Relaxed crystal structures

Zn3Al2SeS5 (R3), relaxed in r2SCAN:
{"group": "R3", "cell": {"a": 6.637, "c": 18.372}, "sites": [["Zn", "9b", 0.0062, 0.3237, 0], ["Al", "3a", 0, 0, 0.1651], ["Al", "3a", 0, 0, 0.5029], ["Se", "3a", 0, 0, 0.9434], ["S", "3a", 0, 0, 0.2893], ["S", "3a", 0, 0, 0.6277], ["S", "9b", 0.0256, 0.336, 0.1272]]}

MgHgZn2S4 (I-4), relaxed in r2SCAN:
{"group": "I-4", "cell": {"a": 5.614, "c": 11.034}, "sites": [["Mg", "2a", 0, 0, 0], ["Zn", "2b", 0, 0, 0.5], ["Hg", "2c", 0, 0.5, 0.25], ["Zn", "2d", 0, 0.5, 0.75], ["S", "8g", 0.2749, 0.2406, 0.1207]]}
